Relaxed structures: Pnnm RuP2(101) on Pm-3m KZnF3(100)

1 cell of RuP2(101) on 2 of KZnF3(100), with [010] along [011]; the film is strained by −2.7% and −3.2% in the plane and +0.7% along its normal. The learned potential PET-MAD placed the film on the substrate, for up to three pairs of terminations. DFT then relaxed up to 6 Å on each side of the interface, with the rest of the substrate held and the rest of the film rigid, and the same atoms of each slab alone.

The interface (30 F, 10 K, 36 P, 18 Ru and 10 Zn atoms), relaxed in r2SCAN+rVV10:
104
Lattice="4.0344 4.0344 0 -4.0344 4.0344 0 0 0 56" pbc="T T F"
F 2.012 2.016 7.385
F 2.012 6.05 7.385
K -0.003 4.032 7.554
K 4.032 4.032 7.554
F -0.003 2.014 9.422
Zn 2.014 2.017 9.379
F -2.021 4.034 9.422
F 2.014 4.034 9.422
F -0.003 6.049 9.422
Zn 2.014 6.051 9.379
F 2.016 2.016 11.408
K -0.002 4.03 11.444
F 2.016 6.05 11.408
K -0.002 8.065 11.444
Zn -2.017 2.017 13.424
F 0 2.017 13.424
Zn 2.017 2.017 13.424
F -2.017 4.034 13.424
F 2.017 4.034 13.424
F 0 6.052 13.424
K 0 0 15.441
F -2.017 2.017 15.441
F 2.017 2.017 15.441
K 0 4.034 15.441
Zn -2.017 2.017 17.458
F 0 2.017 17.458
Zn 2.017 2.017 17.458
F -2.017 4.034 17.458
F 2.017 4.034 17.458
F 0 6.052 17.458
K 0 0 19.475
F -2.017 2.017 19.475
F 2.017 2.017 19.475
K 0 4.034 19.475
F 1.996 4.04 21.368
F -0.025 2.019 21.501
Zn 2.001 2.023 21.501
F -2.044 4.029 21.547
F -0.014 6.047 21.466
Zn 1.992 6.046 21.493
K 0.016 4.016 23.422
K 3.91 4.049 23.367
F 2.05 2.271 23.494
F 1.947 5.789 23.535
F -2.148 4.053 24.79
F 0.038 2.093 25.382
Zn -2.037 2.207 25.468
Zn -2.064 5.844 25.529
F -0.081 5.682 25.596
F 2.279 3.917 25.856
P 2.746 3.936 27.645
P -2.293 2.905 27.667
Ru -0.273 5.962 28.045
Ru -0.32 1.889 28.093
P -2.298 4.954 28.3
P 0.691 3.901 28.401
P -1.302 1.887 30.108
P -0.291 6.938 30.095
Ru 0.748 0.871 30.543
Ru 0.729 4.891 30.527
P 1.751 2.863 30.984
P -1.271 3.882 30.97
P 0.69 5.963 32.643
P -0.312 0.918 32.65
Ru -2.32 3.93 33.077
Ru 1.716 3.931 33.076
P -0.291 2.917 33.503
P -1.296 5.932 33.506
P -3.368 3.973 35.181
P 1.669 4.984 35.174
Ru -1.341 2.952 35.608
Ru 2.695 2.952 35.607
P 0.688 1.938 36.034
P -0.317 4.954 36.038
P -2.389 2.995 37.713
P 2.647 4.005 37.706
Ru -0.362 1.973 38.14
Ru -0.361 6.008 38.139
P 0.661 3.975 38.569
P -2.368 4.994 38.566
P -1.41 2.016 40.244
P -0.408 7.061 40.237
Ru 0.617 0.994 40.671
Ru 0.618 5.029 40.67
P 1.64 2.996 41.101
P -1.389 4.015 41.097
P -0.432 1.037 42.776
P 0.571 6.082 42.769
Ru -2.439 4.05 43.203
Ru 1.596 4.05 43.202
P -0.41 3.036 43.629
P -1.416 6.052 43.632
P -3.47 4.07 45.306
P 1.577 5.082 45.304
Ru -1.451 3.059 45.7
Ru 2.592 3.062 45.699
P 0.582 2.04 46.147
P -0.425 5.064 46.147
P -2.446 3.028 48.022
P 2.624 4.064 48.015
Ru -0.381 2.07 48.141
Ru -0.451 6.034 48.141
P 0.55 4.068 48.635
P -2.449 5.105 48.638

The strained slab of Pnnm RuP2(101) alone (36 P and 18 Ru atoms), relaxed in r2SCAN+rVV10:
54
Lattice="4.0344 4.0344 0 -4.0344 4.0344 0 0 0 34.56" pbc="T T F"
P 2.156 3.842 6.733
P 1.129 6.849 6.732
Ru -0.936 1.82 7.182
Ru -0.884 5.907 7.181
P 0.127 3.832 7.477
P -2.896 4.843 7.478
P 2.168 5.828 9.231
P -0.859 6.837 9.23
Ru 0.174 0.767 9.69
Ru 0.168 4.795 9.689
P 1.184 2.765 10.114
P -1.831 3.785 10.114
P 3.153 4.845 11.791
P 0.12 5.855 11.784
Ru -2.889 3.823 12.218
Ru 1.146 3.823 12.217
P -0.861 2.809 12.644
P -1.866 5.825 12.648
P 1.099 4.876 14.316
P 0.097 7.9 14.323
Ru -1.911 2.844 14.75
Ru 2.125 2.845 14.748
P 0.118 1.83 15.176
P -0.887 4.846 15.179
P 2.078 3.898 16.847
P 1.076 6.921 16.854
Ru -0.932 1.865 17.281
Ru -0.931 5.9 17.28
P 0.091 3.868 17.711
P -2.938 4.886 17.707
P 2.054 5.943 19.386
P -0.978 6.953 19.379
Ru 0.047 0.887 19.813
Ru 0.048 4.922 19.811
P 1.07 2.889 20.242
P -1.959 3.907 20.239
P 3.033 4.964 21.917
P 0.001 5.975 21.91
Ru -3.009 3.942 22.344
Ru 1.027 3.943 22.343
P -0.98 2.929 22.77
P -1.985 5.944 22.773
P 1.007 4.974 24.445
P -0.005 7.997 24.447
Ru -2.02 2.951 24.841
Ru 2.022 2.954 24.841
P 0.012 1.933 25.288
P -0.994 4.957 25.288
P 2.054 3.957 27.157
P 1.018 6.955 27.163
Ru -0.95 1.963 27.282
Ru -1.021 5.926 27.282
P -0.019 3.96 27.777
P -3.019 4.997 27.78

The interface (30 F, 10 K, 36 P, 18 Ru and 10 Zn atoms), relaxed in r2SCAN+rVV10:
104
Lattice="4.0344 4.0344 0 -4.0344 4.0344 0 0 0 56" pbc="T T F"
F -0.006 2.02 7.114
F -2.027 4.033 7.111
F 2.008 4.033 7.111
F -0.006 6.055 7.114
Zn 2.01 2.018 7.179
Zn 2.01 6.052 7.179
K -0.005 4.034 9.098
K 4.029 4.034 9.098
F 2.013 2.017 9.166
F 2.013 6.051 9.166
F -0.004 2.017 11.176
Zn 2.013 2.019 11.181
F -2.022 4.036 11.177
F 2.012 4.036 11.177
F -0.004 6.051 11.176
Zn 2.013 6.053 11.181
K 0 0 13.191
F -2.017 2.017 13.191
F 2.017 2.017 13.191
K 0 4.034 13.191
Zn -2.017 2.017 15.208
F 0 2.017 15.208
Zn 2.017 2.017 15.208
F -2.017 4.034 15.208
F 2.017 4.034 15.208
F 0 6.052 15.208
K 0 0 17.225
F -2.017 2.017 17.225
F 2.017 2.017 17.225
K 0 4.034 17.225
Zn -2.017 2.017 19.242
F 0 2.017 19.242
Zn 2.017 2.017 19.242
F -2.017 4.034 19.242
F 2.017 4.034 19.242
F 0 6.052 19.242
F -2.015 2.02 21.248
F 2.017 2.017 21.248
K -4.033 4.033 21.22
K 0.002 4.035 21.22
F 0.001 2.016 23.218
F -2.013 4.037 23.218
F 2.023 4.036 23.211
F 0.001 6.049 23.211
Zn -2.014 2.02 23.267
Zn 2.017 2.017 23.267
K 0.026 4.041 25.067
K -0.004 8.046 25.066
F 2.01 2.037 25.25
F 2.001 6.062 25.251
P -1.236 2.259 27.961
P -2.255 5.274 27.96
Ru -0.229 0.306 28.416
Ru -0.302 4.268 28.416
P 1.782 3.291 28.671
P 0.747 6.291 28.671
P -0.21 1.228 30.462
P -1.223 4.247 30.463
Ru 0.822 3.224 30.908
Ru 0.814 7.252 30.907
P 1.829 5.226 31.331
P -1.189 6.244 31.33
P -0.236 3.268 33.008
P -3.268 4.279 33.001
Ru -2.242 2.247 33.434
Ru 1.791 2.247 33.435
P 2.814 4.249 33.865
P -0.214 5.267 33.861
P 0.743 2.289 35.54
P -2.289 3.3 35.533
Ru -1.263 1.268 35.965
Ru -1.265 5.302 35.967
P 0.764 4.288 36.393
P -0.241 7.304 36.396
P -1.311 2.321 38.064
P -2.313 5.345 38.071
Ru -0.285 0.289 38.497
Ru -0.286 4.324 38.498
P 1.743 3.31 38.924
P 0.738 6.326 38.927
P -0.332 1.343 40.596
P -1.334 4.366 40.603
Ru -3.34 3.345 41.028
Ru 0.693 3.345 41.03
P 1.716 5.347 41.459
P -1.313 6.365 41.456
P -0.355 3.388 43.134
P -3.388 4.398 43.127
Ru -2.362 2.366 43.56
Ru 1.671 2.366 43.561
P 2.695 4.368 43.99
P -0.334 5.387 43.987
P 0.641 2.386 45.664
P -2.381 3.398 45.662
Ru -1.366 1.378 46.058
Ru -1.374 5.409 46.058
P 0.658 4.391 46.505
P -0.348 7.415 46.505
P -1.334 2.381 48.373
P -2.37 5.379 48.38
Ru -0.304 4.421 48.499
Ru 3.659 4.35 48.499
P 1.662 3.421 48.996
P 0.627 6.418 48.993
